Relaxed structures from a DFT study of Zr at the Σ11 (113)[1-10] symmetric tilt grain boundary in fcc Cu

They can include metastable forms and reference structures, such as a clean host or a free molecule. Learned potentials proposed many of the starting structures, and made any amorphous part.

A slab (Cu175Zr), relaxed in r2SCAN with the first 24 atoms held:
176
Lattice="5.0567 -8.3857 0 5.0567 8.3857 0 0 0 35.59" pbc="T T F"
Cu 3.157 -3.975 16.061
Cu 5.686 -3.975 16.061
Cu 1.893 0.218 16.061
Cu 4.422 0.218 16.061
Cu 6.95 0.218 16.061
Cu 9.479 0.218 16.061
Cu 3.157 4.411 16.061
Cu 5.686 4.411 16.061
Cu 5.686 -6.247 17.254
Cu 1.893 -2.054 17.254
Cu 4.422 -2.054 17.254
Cu 6.95 -2.054 17.254
Cu 3.158 2.139 17.254
Cu 5.686 2.139 17.254
Cu 8.214 2.139 17.254
Cu 4.422 6.332 17.254
Cu 3.157 -3.977 18.452
Cu 5.686 -3.977 18.452
Cu 1.893 0.216 18.452
Cu 4.422 0.216 18.452
Cu 6.95 0.216 18.452
Cu 9.479 0.216 18.452
Cu 3.157 4.409 18.452
Cu 5.686 4.409 18.452
Cu 4.448 -4.371 6.507
Cu 6.976 -4.372 6.507
Cu 0.656 -0.178 6.507
Cu 3.184 -0.178 6.507
Cu 5.712 -0.179 6.507
Cu 8.24 -0.179 6.507
Cu 4.448 4.015 6.507
Cu 6.976 4.014 6.507
Cu 4.448 -6.658 7.431
Cu 3.184 -2.465 7.431
Cu 5.713 -2.466 7.432
Cu 8.24 -2.466 7.432
Cu 1.92 1.727 7.432
Cu 4.448 1.727 7.432
Cu 6.976 1.727 7.432
Cu 5.713 5.92 7.431
Cu 3.182 -4.777 8.56
Cu 5.71 -4.777 8.559
Cu 1.918 -0.584 8.559
Cu 4.446 -0.584 8.559
Cu 6.974 -0.584 8.56
Cu 9.503 -0.584 8.56
Cu 3.182 3.609 8.56
Cu 5.71 3.609 8.56
Cu 5.707 -7.045 9.624
Cu 1.915 -2.852 9.624
Cu 4.443 -2.852 9.624
Cu 6.971 -2.852 9.625
Cu 3.179 1.341 9.624
Cu 5.707 1.341 9.624
Cu 8.236 1.341 9.624
Cu 4.443 5.534 9.624
Cu 4.439 -5.135 10.71
Cu 6.968 -5.135 10.709
Cu 0.647 -0.942 10.709
Cu 3.175 -0.942 10.709
Cu 5.704 -0.942 10.71
Cu 8.232 -0.942 10.71
Cu 4.44 3.251 10.71
Cu 6.968 3.251 10.709
Cu 3.17 -3.225 11.782
Cu 5.698 -3.225 11.783
Cu 1.906 0.968 11.781
Cu 4.435 0.968 11.783
Cu 6.963 0.968 11.782
Cu 9.491 0.967 11.783
Cu 3.17 5.161 11.783
Cu 5.698 5.161 11.782
Cu 5.695 -5.516 12.87
Cu 1.902 -1.323 12.87
Cu 4.431 -1.323 12.87
Cu 6.959 -1.323 12.871
Cu 3.166 2.87 12.871
Cu 5.695 2.87 12.871
Cu 8.223 2.87 12.871
Cu 4.431 7.063 12.87
Cu 4.427 -3.605 13.929
Cu 6.955 -3.605 13.928
Cu 0.634 0.588 13.928
Cu 3.162 0.588 13.928
Cu 5.691 0.588 13.929
Cu 8.219 0.588 13.929
Cu 4.427 4.78 13.929
Cu 6.955 4.781 13.927
Cu 4.425 -5.893 15.045
Cu 3.161 -1.7 15.046
Cu 5.689 -1.7 15.046
Cu 8.218 -1.7 15.046
Cu 1.897 2.493 15.046
Cu 4.425 2.492 15.045
Cu 6.954 2.493 15.046
Cu 5.689 6.686 15.045
Cu 4.425 -5.894 19.463
Cu 3.159 -1.701 19.459
Cu 5.689 -1.701 19.459
Cu 8.218 -1.701 19.459
Cu 1.896 2.493 19.46
Cu 4.424 2.491 19.463
Cu 6.953 2.491 19.457
Cu 5.69 6.684 19.46
Cu 4.431 -3.603 20.586
Cu 6.958 -3.603 20.586
Cu 0.638 0.59 20.588
Cu 3.163 0.59 20.587
Cu 5.693 0.589 20.587
Cu 8.222 0.589 20.586
Cu 4.427 4.781 20.586
Cu 6.957 4.782 20.588
Cu 5.698 -5.514 21.637
Cu 1.903 -1.322 21.636
Cu 4.432 -1.32 21.628
Cu 6.96 -1.324 21.631
Cu 3.165 2.873 21.639
Cu 5.697 2.87 21.631
Cu 8.225 2.87 21.63
Cu 4.431 7.064 21.629
Cu 3.174 -3.226 22.73
Cu 5.7 -3.224 22.734
Cu 1.906 0.974 22.738
Cu 4.434 0.97 22.734
Cu 6.964 0.965 22.729
Cu 9.493 0.97 22.733
Cu 3.17 5.164 22.735
Cu 5.696 5.16 22.731
Cu 4.444 -5.133 23.799
Cu 6.967 -5.117 23.813
Cu 0.644 -0.938 23.791
Cu 3.176 -0.939 23.789
Cu 5.703 -0.943 23.794
Cu 8.231 -0.942 23.795
Cu 6.967 3.249 23.787
Cu 4.434 3.252 23.799
Cu 5.717 -7.025 24.891
Cu 1.914 -2.855 24.874
Cu 4.441 -2.853 24.884
Cu 6.971 -2.848 24.897
Cu 5.706 1.345 24.881
Cu 8.236 1.345 24.881
Cu 3.167 1.359 24.89
Cu 4.444 5.532 24.884
Cu 3.178 -4.769 25.949
Cu 1.916 -0.583 25.939
Cu 4.428 -0.558 25.937
Cu 9.519 -0.557 25.937
Cu 5.714 3.616 25.95
Cu 5.72 -4.748 26.02
Cu 6.973 -0.555 25.956
Cu 3.173 3.636 26.018
Cu 4.462 -6.689 27.032
Cu 3.181 -2.516 27.035
Cu 5.706 -2.447 27.025
Cu 8.242 -2.448 27.023
Cu 4.433 1.694 27.031
Cu 6.976 1.706 27.035
Cu 5.712 5.869 27.035
Cu 1.919 1.682 27.076
Cu 0.67 -0.271 28.129
Cu 3.167 -0.27 28.128
Cu 5.663 -0.149 28.122
Cu 8.29 -0.15 28.122
Cu 4.371 -4.439 28.171
Cu 4.529 3.947 28.171
Cu 6.978 3.983 28.164
Zr 6.979 -4.269 28.576
Cu 1.92 -2.151 29.109
Cu 4.516 -2.155 29.106
Cu 5.74 2.072 29.122
Cu 8.217 2.073 29.122
Cu 4.378 6.229 29.104
Cu 5.641 -6.47 29.176
Cu 3.26 1.915 29.175
Cu 6.975 -1.765 29.269

A slab (Cu175Zr), relaxed in r2SCAN with the first 24 atoms held:
176
Lattice="5.0567 -8.3857 0 5.0567 8.3857 0 0 0 35.59" pbc="T T F"
Cu 3.157 -3.975 16.061
Cu 5.686 -3.975 16.061
Cu 1.893 0.218 16.061
Cu 4.422 0.218 16.061
Cu 6.95 0.218 16.061
Cu 9.479 0.218 16.061
Cu 3.157 4.411 16.061
Cu 5.686 4.411 16.061
Cu 5.686 -6.247 17.254
Cu 1.893 -2.054 17.254
Cu 4.422 -2.054 17.254
Cu 6.95 -2.054 17.254
Cu 3.158 2.139 17.254
Cu 5.686 2.139 17.254
Cu 8.214 2.139 17.254
Cu 4.422 6.332 17.254
Cu 3.157 -3.977 18.452
Cu 5.686 -3.977 18.452
Cu 1.893 0.216 18.452
Cu 4.422 0.216 18.452
Cu 6.95 0.216 18.452
Cu 9.479 0.216 18.452
Cu 3.157 4.409 18.452
Cu 5.686 4.409 18.452
Cu 4.448 -4.371 6.507
Cu 6.976 -4.37 6.507
Cu 0.656 -0.178 6.507
Cu 3.184 -0.178 6.507
Cu 5.712 -0.177 6.507
Cu 8.241 -0.177 6.507
Cu 4.448 4.015 6.507
Cu 6.976 4.015 6.508
Cu 4.448 -6.658 7.433
Cu 3.184 -2.465 7.432
Cu 5.713 -2.465 7.432
Cu 8.241 -2.465 7.432
Cu 1.92 1.728 7.43
Cu 4.448 1.728 7.433
Cu 6.977 1.728 7.433
Cu 5.713 5.921 7.432
Cu 3.182 -4.776 8.56
Cu 5.71 -4.777 8.56
Cu 1.918 -0.584 8.56
Cu 4.446 -0.584 8.56
Cu 6.974 -0.583 8.559
Cu 9.503 -0.584 8.56
Cu 3.182 3.609 8.56
Cu 5.71 3.609 8.56
Cu 5.708 -7.045 9.624
Cu 1.915 -2.851 9.625
Cu 4.443 -2.852 9.624
Cu 6.972 -2.851 9.624
Cu 3.179 1.341 9.624
Cu 5.707 1.341 9.626
Cu 8.236 1.341 9.625
Cu 4.443 5.534 9.624
Cu 4.44 -5.135 10.71
Cu 6.968 -5.134 10.709
Cu 0.647 -0.942 10.71
Cu 3.176 -0.942 10.71
Cu 5.704 -0.942 10.709
Cu 8.232 -0.942 10.709
Cu 4.439 3.251 10.71
Cu 6.968 3.251 10.709
Cu 3.171 -3.225 11.782
Cu 5.699 -3.225 11.782
Cu 1.906 0.969 11.783
Cu 4.434 0.968 11.782
Cu 6.963 0.968 11.783
Cu 9.492 0.968 11.782
Cu 3.17 5.161 11.782
Cu 5.699 5.161 11.782
Cu 5.695 -5.515 12.87
Cu 1.902 -1.322 12.87
Cu 4.431 -1.322 12.87
Cu 6.959 -1.322 12.871
Cu 3.167 2.871 12.871
Cu 5.695 2.871 12.87
Cu 8.223 2.871 12.87
Cu 4.43 7.063 12.871
Cu 4.427 -3.604 13.929
Cu 6.955 -3.605 13.929
Cu 0.634 0.588 13.929
Cu 3.163 0.588 13.929
Cu 5.69 0.589 13.928
Cu 8.22 0.588 13.928
Cu 4.427 4.782 13.929
Cu 6.955 4.781 13.928
Cu 4.425 -5.893 15.045
Cu 3.161 -1.7 15.045
Cu 5.689 -1.7 15.046
Cu 8.217 -1.7 15.046
Cu 1.896 2.492 15.046
Cu 4.425 2.494 15.046
Cu 6.953 2.493 15.045
Cu 5.689 6.686 15.045
Cu 4.427 -5.893 19.461
Cu 3.16 -1.702 19.459
Cu 5.69 -1.703 19.464
Cu 8.217 -1.703 19.463
Cu 1.896 2.492 19.463
Cu 4.423 2.492 19.462
Cu 6.953 2.494 19.459
Cu 5.69 6.684 19.459
Cu 4.43 -3.602 20.59
Cu 6.957 -3.608 20.595
Cu 0.636 0.587 20.585
Cu 3.165 0.588 20.585
Cu 5.7 0.586 20.577
Cu 8.216 0.587 20.577
Cu 4.428 4.783 20.591
Cu 6.957 4.781 20.589
Cu 5.696 -5.513 21.641
Cu 1.904 -1.323 21.632
Cu 4.434 -1.325 21.635
Cu 6.962 -1.327 21.641
Cu 3.167 2.873 21.641
Cu 5.697 2.87 21.631
Cu 8.224 2.87 21.631
Cu 4.431 7.06 21.636
Cu 3.17 -3.224 22.737
Cu 5.702 -3.225 22.749
Cu 1.907 0.976 22.72
Cu 4.451 0.96 22.709
Cu 6.963 0.96 22.731
Cu 9.476 0.96 22.711
Cu 5.7 5.163 22.738
Cu 3.169 5.161 22.75
Cu 4.425 -5.13 23.79
Cu 6.967 -5.139 23.826
Cu 0.654 -0.938 23.792
Cu 3.167 -0.939 23.792
Cu 5.698 -0.938 23.814
Cu 8.235 -0.938 23.813
Cu 6.966 3.239 23.79
Cu 4.45 3.255 23.791
Cu 5.67 -7.055 24.848
Cu 3.215 1.328 24.847
Cu 1.913 -2.887 24.895
Cu 4.42 -2.816 24.895
Cu 6.97 -2.827 24.909
Cu 5.715 1.334 24.892
Cu 8.224 1.335 24.892
Cu 4.463 5.573 24.897
Cu 5.661 -4.698 25.938
Cu 3.226 3.686 25.937
Cu 3.169 -4.778 25.97
Cu 1.918 -0.647 25.963
Cu 4.426 -0.575 26.005
Cu 6.975 -0.578 25.987
Cu 9.522 -0.572 26.007
Cu 5.719 3.605 25.97
Cu 4.374 -6.721 27.082
Cu 3.194 -2.537 27.082
Cu 5.724 -2.505 27.091
Cu 8.227 -2.504 27.091
Cu 4.525 1.665 27.083
Cu 6.978 1.669 27.057
Cu 5.702 5.848 27.081
Zr 1.92 1.747 27.17
Cu 4.475 -4.459 28.167
Cu 5.714 -0.222 28.199
Cu 8.245 -0.221 28.201
Cu 4.424 3.924 28.166
Cu 6.979 3.959 28.18
Cu 0.622 -0.283 28.293
Cu 3.222 -0.285 28.289
Cu 6.978 -4.293 28.426
Cu 1.922 -2.181 29.145
Cu 5.745 2.056 29.143
Cu 8.215 2.056 29.144
Cu 4.485 -2.215 29.165
Cu 6.978 -2.007 29.205
Cu 4.415 6.17 29.165
Cu 5.676 -6.311 29.347
Cu 3.227 2.074 29.346

A slab (Cu175Zr), relaxed in r2SCAN with the first 24 atoms held:
176
Lattice="5.0567 -8.3857 0 5.0567 8.3857 0 0 0 35.59" pbc="T T F"
Cu 3.157 -3.975 16.061
Cu 5.686 -3.975 16.061
Cu 1.893 0.218 16.061
Cu 4.422 0.218 16.061
Cu 6.95 0.218 16.061
Cu 9.479 0.218 16.061
Cu 3.157 4.411 16.061
Cu 5.686 4.411 16.061
Cu 5.686 -6.247 17.254
Cu 1.893 -2.054 17.254
Cu 4.422 -2.054 17.254
Cu 6.95 -2.054 17.254
Cu 3.158 2.139 17.254
Cu 5.686 2.139 17.254
Cu 8.214 2.139 17.254
Cu 4.422 6.332 17.254
Cu 3.157 -3.977 18.452
Cu 5.686 -3.977 18.452
Cu 1.893 0.216 18.452
Cu 4.422 0.216 18.452
Cu 6.95 0.216 18.452
Cu 9.479 0.216 18.452
Cu 3.157 4.409 18.452
Cu 5.686 4.409 18.452
Cu 4.448 -4.37 6.507
Cu 6.976 -4.37 6.507
Cu 0.655 -0.178 6.507
Cu 3.184 -0.177 6.507
Cu 5.712 -0.177 6.507
Cu 8.24 -0.177 6.507
Cu 4.448 4.015 6.507
Cu 6.976 4.015 6.506
Cu 4.448 -6.657 7.432
Cu 3.184 -2.465 7.431
Cu 5.712 -2.464 7.431
Cu 8.241 -2.465 7.432
Cu 1.92 1.728 7.432
Cu 4.448 1.728 7.432
Cu 6.976 1.728 7.431
Cu 5.712 5.921 7.431
Cu 3.182 -4.776 8.559
Cu 5.71 -4.776 8.559
Cu 1.917 -0.584 8.56
Cu 4.446 -0.584 8.559
Cu 6.974 -0.583 8.559
Cu 9.503 -0.584 8.56
Cu 3.182 3.609 8.559
Cu 5.71 3.61 8.559
Cu 5.707 -7.044 9.624
Cu 1.915 -2.851 9.624
Cu 4.443 -2.851 9.624
Cu 6.971 -2.851 9.624
Cu 3.179 1.341 9.624
Cu 5.707 1.342 9.625
Cu 8.235 1.341 9.624
Cu 4.443 5.534 9.624
Cu 4.439 -5.134 10.709
Cu 6.968 -5.135 10.709
Cu 0.647 -0.942 10.71
Cu 3.175 -0.942 10.709
Cu 5.704 -0.942 10.709
Cu 8.232 -0.942 10.709
Cu 4.439 3.251 10.709
Cu 6.968 3.251 10.709
Cu 3.17 -3.224 11.782
Cu 5.698 -3.225 11.782
Cu 1.906 0.968 11.782
Cu 4.434 0.968 11.783
Cu 6.962 0.968 11.783
Cu 9.491 0.968 11.782
Cu 3.17 5.161 11.782
Cu 5.698 5.161 11.782
Cu 5.695 -5.515 12.87
Cu 1.902 -1.322 12.871
Cu 4.43 -1.322 12.87
Cu 6.959 -1.322 12.87
Cu 3.166 2.871 12.87
Cu 5.695 2.871 12.869
Cu 8.223 2.871 12.87
Cu 4.43 7.063 12.871
Cu 4.427 -3.605 13.928
Cu 6.955 -3.605 13.928
Cu 0.634 0.588 13.928
Cu 3.162 0.588 13.928
Cu 5.691 0.589 13.929
Cu 8.219 0.588 13.928
Cu 4.426 4.781 13.928
Cu 6.955 4.781 13.928
Cu 4.425 -5.893 15.046
Cu 3.161 -1.7 15.046
Cu 5.689 -1.7 15.045
Cu 8.217 -1.7 15.046
Cu 1.897 2.493 15.045
Cu 4.425 2.493 15.045
Cu 6.953 2.493 15.045
Cu 5.689 6.685 15.046
Cu 4.425 -5.894 19.462
Cu 3.161 -1.701 19.46
Cu 5.69 -1.701 19.461
Cu 8.218 -1.702 19.46
Cu 1.896 2.491 19.462
Cu 4.425 2.491 19.462
Cu 6.954 2.492 19.461
Cu 5.689 6.684 19.461
Cu 4.43 -3.604 20.588
Cu 6.957 -3.604 20.588
Cu 0.637 0.589 20.59
Cu 3.164 0.588 20.587
Cu 5.693 0.587 20.58
Cu 8.223 0.587 20.587
Cu 4.428 4.78 20.587
Cu 6.959 4.781 20.587
Cu 5.697 -5.515 21.638
Cu 1.905 -1.324 21.634
Cu 4.433 -1.324 21.635
Cu 6.96 -1.324 21.634
Cu 3.164 2.871 21.638
Cu 5.696 2.87 21.633
Cu 8.228 2.87 21.638
Cu 4.432 7.062 21.633
Cu 3.174 -3.226 22.734
Cu 5.699 -3.228 22.739
Cu 1.907 0.967 22.737
Cu 4.437 0.968 22.722
Cu 6.961 0.968 22.721
Cu 9.491 0.967 22.736
Cu 3.168 5.16 22.734
Cu 5.699 5.159 22.73
Cu 4.44 -5.131 23.812
Cu 6.965 -5.13 23.812
Cu 0.646 -0.943 23.795
Cu 3.183 -0.941 23.796
Cu 5.703 -0.944 23.799
Cu 8.223 -0.94 23.796
Cu 4.438 3.254 23.799
Cu 6.967 3.253 23.798
Cu 5.707 -7.035 24.881
Cu 1.92 -2.852 24.88
Cu 4.447 -2.849 24.898
Cu 6.968 -2.848 24.898
Cu 3.186 1.343 24.877
Cu 5.707 1.331 24.867
Cu 8.228 1.346 24.878
Cu 4.437 5.534 24.881
Cu 1.93 -0.565 25.937
Cu 9.492 -0.565 25.939
Cu 3.183 -4.759 25.973
Cu 5.71 -4.758 25.998
Cu 4.448 -0.567 25.981
Cu 6.975 -0.567 25.981
Cu 3.18 3.624 25.973
Cu 5.71 3.613 25.955
Cu 4.452 -6.682 27.042
Cu 3.179 -2.471 27.034
Cu 5.712 -2.485 27.05
Cu 8.245 -2.472 27.034
Cu 1.913 1.704 27.042
Cu 4.46 1.702 27.013
Cu 6.964 1.701 27.013
Cu 5.713 5.871 26.998
Cu 0.658 -0.257 28.066
Cu 4.452 -4.375 28.204
Cu 6.973 -4.374 28.204
Cu 5.713 -0.171 28.18
Cu 3.169 -0.141 28.221
Cu 8.258 -0.143 28.22
Cu 4.46 4.045 28.156
Cu 6.966 4.044 28.155
Cu 1.914 -2.072 29.09
Cu 4.443 -2.083 29.093
Cu 6.986 -2.082 29.094
Cu 5.713 2.117 29.098
Cu 3.278 2.161 29.084
Cu 8.148 2.158 29.084
Cu 4.458 6.316 29.091
Zr 5.714 -6.462 29.421
